Relaxed point defects in Ag2ZnGeTe4 (I-4)

Each is one defect in a periodic cell, named by the atoms that it adds and removes. Nearby atoms may have rearranged, and its site needn't be the most stable one. Unless it was free, the lattice is the bulk crystal's, which may come from another functional.

In in place of one Ge atom (Ag24Ge11InTe48Zn12, charge -1), relaxed in r2SCAN+rVV10:
96
Lattice="-9.4791 -9.4791 -6.0026 9.4791 -9.4791 -6.0026 6.3194 -6.3194 12.0051" pbc="T T T"
Te 1.689 -17.398 -10.51
Ag 0.003 -15.793 -8.985
Te 1.603 -20.482 -7.557
Te -4.752 -14.091 -7.552
Te 1.589 -14.074 -7.476
Ag 3.184 -15.804 -6.072
Zn 0.072 -18.994 -6.03
Zn 6.308 -12.657 -5.994
Zn -0.071 -12.609 -6.022
Ag -3.177 -9.485 -6.004
Ag 3.139 -9.497 -5.97
Ag 9.474 -9.486 -5.992
Te 1.565 -17.447 -4.602
Te -1.559 -14.163 -4.603
Te 4.87 -20.583 -4.497
Te 4.841 -14.252 -4.524
Te 1.44 -11.063 -4.509
Te -4.868 -11.047 -4.52
Te 7.763 -11.044 -4.518
Te -1.458 -7.943 -4.525
Te 4.873 -7.935 -4.519
Ag 3.171 -18.992 -2.987
In 0.001 -15.803 -3.003
Ge 6.299 -15.808 -3.004
Ag 9.451 -12.681 -3.04
Ag -3.183 -12.64 -2.985
Ag 3.19 -12.619 -2.997
Ge -6.323 -9.493 -3.016
Ge -0.011 -9.507 -2.998
Ge 6.344 -9.463 -2.987
Ag 3.144 -6.375 -3.008
Ag -3.14 -6.314 -3.02
Te 4.765 -23.578 -1.478
Te 4.749 -17.252 -1.482
Te 7.861 -14.35 -1.494
Te -1.553 -10.968 -1.475
Te 4.78 -10.922 -1.496
Te 1.543 -8.055 -1.481
Te -4.727 -8.049 -1.537
Te 7.904 -8.032 -1.472
Te -1.561 -4.632 -1.471
Te 1.645 -14.243 -1.407
Ag 6.286 -6.32 -0.066
Zn 3.165 -22.12 0.006
Ag 6.299 -18.961 -0.009
Zn 9.483 -15.794 -0.005
Zn 3.197 -15.734 0.016
Ag 6.326 -12.624 -0.002
Zn -3.164 -9.513 -0.006
Zn 3.165 -9.492 0.006
Ag -0.01 -6.345 0.011
Zn 3.163 -3.166 -0.013
Ag 0.004 -12.627 0.066
Te 4.614 -20.516 1.503
Te 1.71 -17.381 1.451
Te 8.023 -17.406 1.467
Te -1.716 -14.23 1.47
Te 4.663 -14.174 1.535
Te 10.929 -14.192 1.496
Te 8.031 -11.07 1.479
Te 1.699 -11.044 1.538
Te -1.723 -7.894 1.491
Te 4.631 -7.881 1.473
Te 1.71 -4.786 1.469
Ge 9.465 -18.963 3.004
Ge 3.145 -18.93 2.986
Ag -0.007 -15.814 2.983
Ag 6.379 -15.779 3
Ge -3.145 -12.67 2.994
Ge 3.154 -12.637 3.014
Ge 9.481 -12.617 3.006
Ag -0.029 -9.463 3.033
Ag 6.293 -9.503 2.99
Ge 3.178 -6.322 3
Ag 12.592 -15.781 3.051
Te 11.011 -17.516 4.536
Te 4.716 -17.447 4.455
Te 1.587 -14.11 4.504
Te 7.952 -14.087 4.534
Te -1.615 -11.197 4.521
Te 4.708 -11.194 4.523
Te 11.037 -11.18 4.535
Te 1.612 -7.77 4.517
Te 4.724 -4.882 4.532
Te 7.836 -7.887 4.597
Zn -0.005 -12.652 6.002
Zn 6.316 -12.65 6.002
Ag 3.151 -9.49 6.01
Zn 6.287 -6.404 6.03
Ag 3.164 -3.167 6.006
Ag 9.475 -9.511 6.055
Te 7.752 -11.074 7.53
Te 1.446 -11.046 7.495
Te 4.793 -7.925 7.562
Ge 6.302 -9.486 9.016
Te 7.866 -8.025 10.515

In in place of one Ge atom (Ag24Ge11InTe48Zn12, atomic moments summing to 0.7 μB), relaxed in r2SCAN+rVV10:
96
Lattice="-9.4791 -9.4791 -6.0026 9.4791 -9.4791 -6.0026 6.3194 -6.3194 12.0051" pbc="T T T"
Te 1.68 -17.401 -10.503
Ag 0.002 -15.791 -8.983
Te 1.593 -20.488 -7.557
Te -4.747 -14.089 -7.55
Te 1.58 -14.076 -7.472
Ag 3.176 -15.807 -6.071
Zn 0.069 -19.002 -6.024
Zn 6.304 -12.658 -5.99
Zn -0.081 -12.611 -6.025
Ag -3.184 -9.494 -6.007
Ag 3.135 -9.492 -5.956
Te 1.561 -17.448 -4.598
Te -1.575 -14.159 -4.597
Te 4.87 -20.593 -4.503
Te 4.841 -14.262 -4.522
Te 1.429 -11.061 -4.512
Te -4.876 -11.044 -4.523
Te 7.769 -11.042 -4.523
Te -1.471 -7.946 -4.523
Te 4.878 -7.922 -4.521
Ag 9.448 -12.698 -3.059
Ag 3.184 -18.994 -2.995
In -0.005 -15.803 -3.002
Ge 6.31 -15.808 -3.001
Ag -3.192 -12.617 -2.987
Ag 3.186 -12.62 -3.014
Ge -6.335 -9.493 -3.011
Ge -0.017 -9.498 -2.995
Ge 6.345 -9.461 -2.99
Ag 3.145 -6.375 -3.01
Ag -3.145 -6.315 -3.023
Te 4.77 -23.579 -1.475
Te 4.745 -17.255 -1.487
Te 7.864 -14.342 -1.485
Te -1.56 -10.963 -1.472
Te 4.771 -10.923 -1.502
Te -4.733 -8.05 -1.529
Te 1.546 -8.046 -1.479
Te 7.907 -8.023 -1.466
Te -1.569 -4.638 -1.47
Te 1.644 -14.233 -1.406
Ag 6.28 -6.322 -0.061
Zn 3.176 -22.105 -0.003
Ag 6.293 -18.959 -0.008
Zn 9.492 -15.792 -0.004
Zn 3.198 -15.735 0.007
Ag 6.309 -12.618 0.002
Zn -3.17 -9.508 0.005
Zn 3.16 -9.504 0.016
Ag -0.018 -6.349 0.011
Zn 3.165 -3.172 -0.013
Ag 0.001 -0.011 0.004
Ag -0.01 -12.624 0.063
Te 1.706 -17.382 1.446
Te 4.622 -20.515 1.504
Te 8.031 -17.412 1.466
Te -1.714 -14.232 1.472
Te 4.659 -14.179 1.541
Te 10.936 -14.186 1.493
Te 1.696 -11.059 1.54
Te 8.024 -11.069 1.488
Te -1.715 -7.897 1.496
Te 4.636 -7.888 1.48
Te 1.716 -4.799 1.462
Ge 9.47 -18.963 3.009
Ge 3.148 -18.933 2.977
Ag -0.005 -15.82 2.97
Ag 6.398 -15.786 2.996
Ge -3.141 -12.669 2.999
Ge 3.14 -12.654 3.023
Ge 9.481 -12.62 3.005
Ag -0.028 -9.468 3.039
Ag 6.288 -9.515 3.007
Ge 3.177 -6.328 3
Ag 12.586 -15.765 3.059
Te 11.013 -17.506 4.538
Te 4.707 -17.443 4.452
Te 1.57 -14.123 4.51
Te 7.944 -14.085 4.537
Te -1.612 -11.194 4.528
Te 4.699 -11.195 4.529
Te 11.036 -11.163 4.53
Te 1.612 -7.776 4.516
Te 4.729 -4.881 4.524
Te 7.822 -7.885 4.603
Zn -0.013 -12.657 6.017
Zn 6.308 -12.651 6.006
Ag 3.153 -9.486 6.015
Zn 6.273 -6.399 6.038
Ag 3.164 -3.165 5.991
Ag 9.459 -9.515 6.061
Te 7.744 -11.069 7.538
Te 1.447 -11.046 7.496
Te 4.785 -7.923 7.569
Ge 6.292 -9.48 9.026
Te 7.877 -8.024 10.509

V in place of one Ge atom (Ag12Ge5Te24VZn6, charge +1), loosely relaxed in r2SCAN+rVV10:
48
Lattice="-9.4791 3.1597 -6.0026 -3.1597 9.4791 6.0026 3.1597 9.4791 -6.0026" pbc="T T T"
Ag -6.388 9.475 -8.997
Ge -3.162 12.641 -9.002
Ag -6.333 15.784 -8.986
Te -7.926 7.763 -7.487
Te -4.7 11.129 -7.527
Te -7.921 14.097 -7.456
Ag -9.475 3.171 -6.007
Zn -6.344 6.292 -5.99
Ag -3.113 9.447 -6.028
Ag -9.47 9.498 -5.997
Zn -6.292 12.578 -6.028
Ag -3.184 15.766 -5.965
Te -7.788 4.712 -4.5
Te -4.844 7.902 -4.541
Te 1.459 7.946 -4.522
Te -7.747 11.017 -4.496
Te -1.434 11.005 -4.53
Te -7.757 17.35 -4.455
Te -4.918 14.216 -4.429
Ag -3.185 6.304 -2.991
Ge -6.298 9.441 -2.991
Ge -0.003 9.468 -2.97
Ag -9.461 12.612 -3.005
Ag -3.081 12.618 -2.998
V -6.325 15.799 -3.043
Te -7.828 14.401 -1.574
Te -4.764 17.209 -1.625
Te -1.561 1.715 -1.481
Te -4.777 4.621 -1.467
Te -7.891 7.995 -1.48
Te -1.581 8.007 -1.485
Te -11.086 10.956 -1.489
Te -4.759 10.965 -1.509
Te -1.564 14.374 -1.501
Zn -3.163 3.174 0.003
Zn -9.507 9.49 -0.025
Zn -3.171 9.5 0.002
Ag -6.339 12.628 0.003
Ag -0.031 12.663 0.01
Zn -3.158 15.827 0.008
Te -1.685 4.759 1.487
Te -4.627 7.874 1.49
Te -8.044 11.083 1.475
Te -1.694 11.08 1.511
Te -4.633 14.214 1.471
Ge -3.141 6.327 2.981
Ag -6.298 9.54 2.97
Ge -3.177 12.642 2.988

V in place of one Ge atom (Ag12Ge5Te24VZn6, charge -1, atomic moments summing to 1.8 μB), loosely relaxed in r2SCAN+rVV10:
48
Lattice="-9.4791 3.1597 -6.0026 -3.1597 9.4791 6.0026 3.1597 9.4791 -6.0026" pbc="T T T"
Ag -6.31 12.633 -11.99
Ag -6.347 9.442 -8.999
Ge -3.159 12.619 -9.003
Ag -6.353 15.819 -8.937
Te -7.921 7.754 -7.463
Te -4.691 11.117 -7.52
Te -7.932 14.08 -7.441
Zn -6.333 6.234 -5.99
Ag -9.47 9.5 -6.01
Ag -3.093 9.454 -6.001
Zn -6.24 12.608 -6.026
Ag -3.165 15.763 -5.996
Zn -6.398 18.977 -6.021
Te -4.872 7.919 -4.56
Te -7.815 4.716 -4.451
Te 1.476 7.91 -4.494
Te -7.748 11.032 -4.526
Te -1.436 11.035 -4.503
Te -4.849 14.18 -4.514
Te -7.791 17.39 -4.53
Ag -3.167 6.325 -3.049
Ge -6.319 9.451 -3.007
Ge 0.019 9.476 -2.993
Ag -9.439 12.635 -3.006
Ag -3.132 12.624 -3.005
V -6.33 15.787 -3.047
Ag -3.166 18.991 -2.97
Te -1.547 1.708 -1.481
Te -4.745 4.625 -1.511
Te -7.888 8.031 -1.454
Te -1.58 8.02 -1.505
Te -4.767 10.947 -1.499
Te -11.091 10.977 -1.535
Te -7.893 14.343 -1.495
Te -1.579 14.36 -1.502
Te -4.743 17.239 -1.529
Zn -3.163 3.171 -0.004
Zn -3.178 9.491 -0.002
Ag -6.345 12.631 0.004
Ag -0.026 12.675 0.006
Zn -3.164 15.856 -0.016
Te -1.698 4.771 1.488
Te -4.637 7.887 1.491
Te -8.04 11.07 1.477
Te -1.699 11.076 1.491
Te -4.601 14.195 1.461
Ge -3.173 6.325 2.991
Ge -3.156 12.644 2.992

V in place of one Ge atom (Ag12Ge5Te24VZn6, atomic moments summing to 1 μB), relaxed in r2SCAN+rVV10:
48
Lattice="-9.4791 3.1597 -6.0026 -3.1597 9.4791 6.0026 3.1597 9.4791 -6.0026" pbc="T T T"
Ag -6.371 9.458 -9.005
Ge -3.169 12.622 -9.002
Ag -6.346 15.79 -8.955
Te -7.926 7.762 -7.473
Te -4.701 11.115 -7.52
Te -7.932 14.082 -7.443
Zn -6.34 6.255 -6.001
Ag -3.105 9.445 -6.007
Ag -9.479 9.488 -5.996
Zn -6.283 12.58 -6.027
Zn -0.012 12.645 -6.002
Ag -3.188 15.748 -5.961
Zn -6.376 18.976 -6.036
Te -4.86 7.899 -4.556
Te -7.802 4.711 -4.48
Te 1.46 7.93 -4.511
Te -7.755 11.011 -4.5
Te -1.446 11.023 -4.507
Te -4.896 14.155 -4.461
Te -7.759 17.38 -4.488
V -6.318 15.789 -3.054
Ag -3.183 6.306 -3.013
Ge -6.316 9.425 -2.995
Ge 0 9.471 -2.98
Ag -9.452 12.624 -2.999
Ag -3.112 12.611 -2.987
Te -4.761 17.241 -1.575
Te -1.559 1.716 -1.487
Te -4.776 4.619 -1.483
Te -7.898 7.999 -1.456
Te -1.582 8.006 -1.492
Te -4.768 10.935 -1.499
Te -11.099 10.965 -1.516
Te -7.852 14.357 -1.537
Te -1.571 14.36 -1.49
Ag -0.001 0.006 0.001
Zn -3.169 9.488 0.003
Ag -6.34 12.623 -0.007
Ag -0.027 12.67 0.017
Zn -3.167 15.839 -0.005
Te -1.699 4.754 1.493
Te -4.632 7.871 1.488
Te -8.047 11.075 1.472
Te -1.702 11.08 1.505
Te -4.625 14.201 1.465
Ge -3.163 6.318 2.989
Ag -6.314 9.528 2.992
Ge -3.169 12.649 2.99

Cr in place of one Ge atom (Ag12CrGe5Te24Zn6, charge +2, atomic moments summing to 3.3 μB), relaxed in r2SCAN+rVV10:
48
Lattice="-9.4791 3.1597 -6.0026 -3.1597 9.4791 6.0026 3.1597 9.4791 -6.0026" pbc="T T T"
Ag -6.366 9.458 -9.017
Ge -3.141 12.623 -8.981
Ag -6.349 15.779 -8.974
Te -7.908 7.778 -7.462
Te -4.718 11.128 -7.516
Te -7.916 14.096 -7.436
Zn -6.312 6.247 -5.986
Ag -3.114 9.451 -6.029
Zn -6.247 12.621 -5.963
Zn 0.012 12.639 -5.971
Ag -3.182 15.761 -6.009
Zn -6.366 18.975 -6.005
Te -4.845 7.919 -4.556
Te -7.802 4.706 -4.473
Te 1.476 7.925 -4.521
Te -7.764 11.016 -4.514
Te -1.449 11.008 -4.514
Te -4.838 14.212 -4.466
Te -7.795 17.39 -4.517
Cr -6.343 15.805 -3.061
Ag -3.179 6.308 -3.037
Ge -6.306 9.445 -2.984
Ge 0.017 9.464 -2.958
Ag -9.455 12.623 -3.02
Ag -3.113 12.615 -3.019
Te -4.766 17.24 -1.571
Te -1.57 1.688 -1.501
Te -4.736 4.634 -1.484
Te -7.901 8.001 -1.482
Te -1.593 7.992 -1.494
Te -11.077 10.99 -1.507
Te -4.746 10.957 -1.502
Te -7.871 14.35 -1.547
Te -1.586 14.353 -1.499
Ag 0 0.013 0
Ag -0.009 6.319 0
Zn -3.161 9.499 0.024
Ag -6.336 12.637 -0.034
Ag -0.028 12.675 -0.005
Zn -3.187 15.849 -0.004
Te -1.688 4.769 1.511
Te -4.646 7.872 1.475
Te -8.017 11.091 1.461
Te -1.681 11.092 1.504
Te -4.628 14.195 1.462
Ge -3.17 6.344 3.013
Ag -6.334 9.501 2.978
Ge -3.161 12.659 3.011

Cr in place of one Ge atom (Ag12CrGe5Te24Zn6, atomic moments summing to 1.9 μB), relaxed in r2SCAN+rVV10:
48
Lattice="-9.4791 3.1597 -6.0026 -3.1597 9.4791 6.0026 3.1597 9.4791 -6.0026" pbc="T T T"
Ag -6.317 12.638 -11.996
Ag -6.357 9.464 -8.998
Ge -3.166 12.636 -9.002
Ag -6.345 15.8 -8.957
Te -7.92 7.759 -7.476
Te -4.698 11.132 -7.514
Te -7.929 14.089 -7.442
Zn -6.318 6.255 -6.006
Ag -3.099 9.449 -6.017
Ag -9.465 9.497 -6.002
Zn -6.257 12.619 -6
Ag -3.159 15.762 -5.99
Zn -6.37 18.97 -6.012
Te -4.861 7.917 -4.554
Te -7.8 4.722 -4.483
Te 1.461 7.92 -4.512
Te -7.746 11.027 -4.51
Te -1.439 11.021 -4.512
Te -4.852 14.204 -4.479
Te -7.783 17.383 -4.506
Cr -6.341 15.789 -3.075
Ag -3.172 6.316 -3.033
Ge -6.314 9.445 -2.998
Ge 0.011 9.471 -2.975
Ag -9.444 12.63 -2.996
Ag -3.115 12.62 -3.004
Te -4.784 17.212 -1.575
Te -1.556 1.702 -1.487
Te -4.753 4.622 -1.494
Te -7.888 8.009 -1.459
Te -1.58 8.009 -1.494
Te -4.763 10.949 -1.501
Te -11.082 10.968 -1.509
Te -7.85 14.368 -1.535
Te -1.574 14.369 -1.497
Zn -3.16 3.166 0.001
Zn -3.169 9.491 0.005
Ag -6.348 12.625 -0.01
Ag -0.034 12.678 0.013
Zn -3.182 15.846 -0.015
Te -1.691 4.764 1.488
Te -4.633 7.882 1.498
Te -8.04 11.086 1.478
Te -1.692 11.078 1.503
Te -4.622 14.194 1.461
Ge -3.154 6.325 2.991
Ag -6.337 9.509 3.011
Ge -3.166 12.644 2.99

Cr in place of one Ge atom (Ag12CrGe5Te24Zn6, charge -2, atomic moments summing to 3.2 μB), relaxed in r2SCAN+rVV10:
48
Lattice="-9.4791 3.1597 -6.0026 -3.1597 9.4791 6.0026 3.1597 9.4791 -6.0026" pbc="T T T"
Ag -6.315 12.628 -11.953
Ag -6.216 9.346 -9.018
Ge -3.142 12.602 -8.991
Ag -6.36 15.826 -8.896
Te -7.885 7.75 -7.462
Te -4.685 11.116 -7.499
Te -7.944 14.078 -7.422
Zn -6.323 6.181 -6.003
Ag -9.463 9.472 -6.012
Ag -3.088 9.476 -5.951
Zn -6.233 12.624 -6.022
Zn 0.016 12.622 -5.989
Ag -3.163 15.734 -6.023
Te -7.754 17.335 -4.654
Te -4.881 7.898 -4.567
Te -4.916 14.253 -4.551
Te -7.758 11.041 -4.541
Te -7.816 4.715 -4.41
Te 1.532 7.878 -4.415
Te -1.441 11.064 -4.448
Ag -3.148 6.311 -3.067
Ag -9.459 12.67 -3.055
Ge -6.324 9.454 -3.029
Ge 0.033 9.47 -2.986
Ag -3.243 12.676 -3.047
Ge -0.037 15.809 -3.004
Cr -6.326 15.856 -2.991
Ag -3.168 18.966 -2.953
Te -11.11 11.02 -1.574
Te -1.545 1.683 -1.475
Te -4.715 4.608 -1.508
Te -1.572 8.005 -1.51
Te -4.779 10.945 -1.501
Te -7.909 14.296 -1.497
Te -1.647 14.375 -1.53
Te -7.879 8.06 -1.447
Te -4.702 17.281 -1.445
Zn -9.588 9.538 -0.051
Ag -0.063 12.706 -0.067
Zn -3.187 9.475 -0.022
Ag -6.365 12.642 0.013
Zn -3.14 15.899 0.038
Te -1.711 11.091 1.44
Te -4.588 14.184 1.446
Te -1.699 4.769 1.504
Te -4.649 7.881 1.47
Te -8.037 11.042 1.488
Ge -3.146 12.641 3.001

Cr in place of one Ge atom (Ag12CrGe5Te24Zn6, charge -1, atomic moments summing to 2.6 μB), relaxed in r2SCAN+rVV10:
48
Lattice="-9.4791 3.1597 -6.0026 -3.1597 9.4791 6.0026 3.1597 9.4791 -6.0026" pbc="T T T"
Ag -6.304 9.445 -9.019
Ge -3.154 12.63 -9
Ag -6.35 15.808 -8.917
Te -7.906 7.779 -7.481
Te -4.692 11.144 -7.501
Te -7.935 14.09 -7.414
Ag -9.468 3.174 -5.988
Zn -6.329 6.206 -6.043
Ag -3.097 9.445 -6.015
Zn -6.237 12.641 -5.982
Zn -0.005 12.642 -5.995
Ag -3.177 15.743 -5.989
Zn -6.393 18.952 -5.98
Te -4.874 7.886 -4.583
Te 1.489 7.92 -4.49
Te -7.748 11.018 -4.535
Te -1.439 11.021 -4.497
Te -4.891 14.242 -4.466
Te -7.746 17.327 -4.488
Te -7.81 4.73 -4.449
Ag -3.159 6.321 -3.043
Ge -6.321 9.432 -3.023
Ge 0.03 9.474 -2.973
Ag -9.532 12.55 -3.044
Ag -3.156 12.634 -3.032
Ge -0.028 15.781 -3.001
Cr -6.324 15.791 -2.909
Te -7.974 14.253 -1.579
Te -4.663 17.33 -1.576
Te -1.523 1.744 -1.484
Te -4.741 4.627 -1.5
Te -1.578 8.015 -1.498
Te -11.118 10.93 -1.498
Te -4.772 10.936 -1.518
Te -1.6 14.342 -1.495
Te -7.882 8.026 -1.446
Ag 0 6.323 0
Zn -3.183 9.489 -0.009
Ag -6.347 12.653 -0.042
Ag -0.019 12.697 0.026
Zn -3.165 15.89 -0.031
Te -4.608 14.211 1.433
Te -1.699 4.757 1.503
Te -4.631 7.87 1.482
Te -8.033 11.097 1.461
Te -1.711 11.085 1.479
Ag -6.26 9.576 2.987
Ge -3.148 12.676 2.978

Cr in place of one Ge atom (Ag12CrGe5Te24Zn6, charge +1, atomic moments summing to 1.2 μB), relaxed in r2SCAN+rVV10:
48
Lattice="-9.4791 3.1597 -6.0026 -3.1597 9.4791 6.0026 3.1597 9.4791 -6.0026" pbc="T T T"
Ag -6.375 9.46 -9.005
Ge -3.156 12.631 -8.983
Ag -6.338 15.779 -8.978
Te -7.91 7.756 -7.466
Te -4.703 11.122 -7.521
Te -7.923 14.089 -7.454
Ag -9.476 3.171 -5.991
Zn -6.306 6.258 -5.992
Ag -3.102 9.45 -6.024
Zn -6.262 12.595 -6.002
Zn 0.006 12.641 -5.985
Ag -3.198 15.768 -5.986
Zn -6.372 18.963 -6.007
Te -7.782 4.712 -4.479
Te -4.846 7.917 -4.547
Te 1.466 7.929 -4.516
Te -7.766 11.022 -4.518
Te -1.438 11.007 -4.509
Te -4.874 14.206 -4.465
Te -7.794 17.378 -4.506
Cr -6.347 15.797 -3.063
Ag -3.19 6.301 -3.015
Ge 0.002 9.448 -2.965
Ge -6.305 9.455 -3.009
Ag -9.444 12.633 -3.001
Ag -3.103 12.628 -3.011
Te -4.775 17.226 -1.599
Te -1.55 1.712 -1.487
Te -4.759 4.622 -1.467
Te -7.892 8.013 -1.486
Te -1.596 7.993 -1.487
Te -11.078 10.981 -1.499
Te -4.767 10.971 -1.513
Te -7.847 14.365 -1.531
Te -1.568 14.368 -1.506
Ag -0.001 6.325 -0.001
Zn -3.178 9.504 -0.007
Ag -6.341 12.634 0.019
Ag -0.031 12.661 0.002
Zn -3.179 15.855 -0.019
Te -1.686 4.762 1.503
Te -4.633 7.875 1.477
Te -8.039 11.084 1.476
Te -1.694 11.074 1.499
Te -4.616 14.213 1.467
Ge -3.145 6.344 2.994
Ag -6.308 9.524 2.993
Ge -3.158 12.651 2.991

Mn in place of one Ge atom (Ag12Ge5MnTe24Zn6, charge +3, atomic moments summing to 3.7 μB), loosely relaxed in r2SCAN+rVV10:
48
Lattice="-9.4791 3.1597 -6.0026 -3.1597 9.4791 6.0026 3.1597 9.4791 -6.0026" pbc="T T T"
Ag -6.357 9.445 -9.038
Ge -3.138 12.63 -8.985
Ag -6.344 15.774 -8.985
Te -7.905 7.791 -7.47
Te -4.723 11.128 -7.535
Te -7.912 14.108 -7.435
Zn -6.31 6.247 -5.993
Ag -3.12 9.477 -6.025
Ag 3.145 9.489 -5.998
Zn -6.245 12.626 -5.964
Zn 0.016 12.646 -5.968
Ag -3.165 15.756 -6.012
Zn -6.361 18.964 -6.002
Te -4.838 7.923 -4.569
Te -7.803 4.704 -4.486
Te 1.475 7.928 -4.515
Te -7.755 11.016 -4.513
Te -1.45 11.022 -4.513
Te -4.832 14.221 -4.481
Te -7.788 17.371 -4.528
Ag -3.177 6.316 -3.052
Ge -6.299 9.44 -2.976
Ag -9.475 12.591 -3.028
Ag -3.133 12.615 -3.028
Mn -6.326 15.808 -3.02
Ge -0.014 15.817 -2.978
Ge 0.013 9.472 -2.949
Te -7.89 14.318 -1.558
Te -1.571 1.687 -1.499
Te -4.726 4.645 -1.493
Te -7.899 7.984 -1.484
Te -1.596 7.989 -1.495
Te -11.085 10.984 -1.491
Te -4.736 10.953 -1.497
Te -1.603 14.348 -1.503
Te -4.742 17.281 -1.541
Ag -0.009 6.325 0.003
Zn -3.153 9.494 0.046
Ag -6.347 12.624 -0.049
Ag -0.043 12.678 -0.01
Zn -3.189 15.844 0.013
Te -1.681 4.773 1.515
Te -4.651 7.871 1.487
Te -8.012 11.087 1.46
Te -1.672 11.1 1.516
Te -4.645 14.186 1.451
Ag -6.335 9.505 2.979
Ge -3.168 12.665 3.015

Mn in place of one Ge atom (Ag12Ge5MnTe24Zn6, charge +1, atomic moments summing to 2.3 μB), loosely relaxed in r2SCAN+rVV10:
48
Lattice="-9.4791 3.1597 -6.0026 -3.1597 9.4791 6.0026 3.1597 9.4791 -6.0026" pbc="T T T"
Ag -6.351 9.459 -9.014
Ge -3.168 12.64 -8.999
Ag -6.34 15.789 -8.969
Te -7.913 7.776 -7.477
Te -4.71 11.132 -7.519
Te -7.925 14.097 -7.439
Zn -6.316 6.256 -6.006
Ag -9.47 9.507 -5.995
Ag -3.105 9.464 -6.019
Ag 3.153 9.478 -5.994
Zn -6.261 12.629 -5.987
Ag -3.15 15.752 -5.996
Zn -6.364 18.967 -6.012
Te -4.851 7.918 -4.561
Te -7.8 4.718 -4.494
Te 1.46 7.927 -4.51
Te -7.74 11.024 -4.503
Te -1.44 11.025 -4.509
Te -4.846 14.213 -4.484
Te -7.788 17.378 -4.527
Ag -3.177 6.309 -3.038
Ge -6.305 9.438 -2.984
Ge 0.008 9.473 -2.962
Ag -9.462 12.611 -3.004
Ag -3.13 12.617 -3.017
Mn -6.334 15.803 -3.048
Te -4.762 17.252 -1.554
Te -1.557 1.697 -1.49
Te -4.743 4.621 -1.493
Te -7.888 7.992 -1.46
Te -1.585 8.002 -1.498
Te -11.088 10.967 -1.502
Te -4.754 10.951 -1.493
Te -7.865 14.344 -1.546
Te -1.589 14.366 -1.509
Zn -3.15 3.162 0.009
Zn -3.159 9.485 0.018
Ag -6.356 12.621 -0.019
Ag -0.05 12.681 0.002
Zn -3.18 15.845 -0.005
Te -1.682 4.763 1.49
Te -4.639 7.875 1.501
Te -8.036 11.086 1.478
Te -1.685 11.089 1.51
Te -4.63 14.191 1.454
Ge -3.151 6.321 2.995
Ag -6.334 9.512 2.998
Ge -3.167 12.652 2.999

Mn in place of one Ge atom (Ag12Ge5MnTe24Zn6, charge -1, atomic moments summing to 3.7 μB), relaxed in r2SCAN+rVV10:
48
Lattice="-9.4791 3.1597 -6.0026 -3.1597 9.4791 6.0026 3.1597 9.4791 -6.0026" pbc="T T T"
Ag -6.291 9.401 -9.02
Ge -3.153 12.602 -8.992
Ag -6.367 15.819 -8.912
Te -7.897 7.754 -7.464
Te -4.694 11.109 -7.506
Te -7.945 14.087 -7.419
Ag -9.461 3.164 -5.99
Zn -6.344 6.202 -5.965
Ag -9.461 9.491 -6.015
Ag -3.09 9.463 -5.984
Zn -6.229 12.625 -6.015
Zn -6.406 18.963 -6.017
Te -4.881 7.916 -4.562
Te -4.857 14.24 -4.559
Te -7.78 17.338 -4.574
Te 1.51 7.921 -4.46
Te -7.753 11.043 -4.532
Te -1.43 11.042 -4.486
Te -7.829 4.708 -4.411
Ag -3.149 6.322 -3.071
Ge -6.322 9.461 -3.02
Ge 0.026 9.477 -2.976
Ag -9.468 12.64 -3.013
Ag -3.178 12.656 -3.041
Mn -6.324 15.791 -2.982
Ge -0.023 15.8 -3.013
Ag -3.157 18.973 -2.973
Te -1.541 1.701 -1.493
Te -4.712 4.606 -1.528
Te -7.873 8.039 -1.463
Te -1.58 8.014 -1.507
Te -11.1 10.97 -1.537
Te -4.776 10.964 -1.511
Te -7.941 14.319 -1.481
Te -1.627 14.376 -1.517
Te -4.706 17.276 -1.487
Zn -3.145 3.157 0.004
Ag -6.298 6.267 -0.04
Zn -3.186 9.492 -0.011
Ag -6.375 12.632 0.001
Ag -0.061 12.7 -0.023
Zn -3.156 15.897 0.028
Te -4.595 14.181 1.44
Te -1.69 4.769 1.493
Te -4.638 7.879 1.469
Te -8.044 11.049 1.483
Te -1.707 11.083 1.475
Ge -3.149 12.652 2.999

Mn in place of one Ge atom (Ag12Ge5MnTe24Zn6, charge -3, atomic moments summing to 3.8 μB), relaxed in r2SCAN+rVV10:
48
Lattice="-9.4791 3.1597 -6.0026 -3.1597 9.4791 6.0026 3.1597 9.4791 -6.0026" pbc="T T T"
Ag -6.288 12.619 -11.967
Ag -6.303 9.416 -9.029
Ge -3.138 12.606 -9.002
Ag -6.355 15.823 -8.9
Te -7.911 7.77 -7.478
Te -4.714 11.104 -7.519
Te -7.913 14.093 -7.415
Zn -6.358 6.207 -6.004
Ag -9.468 9.491 -6.006
Ag -3.097 9.493 -5.971
Zn -6.208 12.626 -6.024
Zn -6.424 18.967 -6.019
Te -4.882 7.903 -4.578
Te -4.827 14.2 -4.561
Te -7.802 17.375 -4.566
Te 1.486 7.898 -4.472
Te -7.762 11.062 -4.543
Te -1.422 11.066 -4.478
Te -7.838 4.739 -4.417
Ag -3.151 6.325 -3.089
Ge -6.336 9.451 -3.024
Ge 0.032 9.481 -2.979
Ag -3.19 12.635 -3.03
Ag -9.458 12.663 -3.038
Mn -6.33 15.775 -3.015
Ge -0.031 15.813 -3.014
Ag -3.178 18.98 -2.907
Te -11.077 10.991 -1.552
Te -1.539 1.693 -1.46
Te -4.678 4.631 -1.519
Te -1.596 7.995 -1.515
Te -4.764 10.941 -1.507
Te -7.934 14.304 -1.466
Te -1.626 14.357 -1.522
Te -4.746 17.269 -1.463
Te -7.887 8.027 -1.444
Zn -3.134 3.176 0.014
Ag -6.279 6.276 -0.018
Zn -3.19 9.472 -0.016
Ag -6.364 12.62 0.009
Ag -0.036 12.702 -0.036
Zn -3.164 15.882 -0.018
Te -1.702 11.078 1.446
Te -4.599 14.186 1.439
Te -1.669 4.759 1.514
Te -4.666 7.925 1.5
Te -8.022 11.01 1.484
Ge -3.155 12.637 2.991
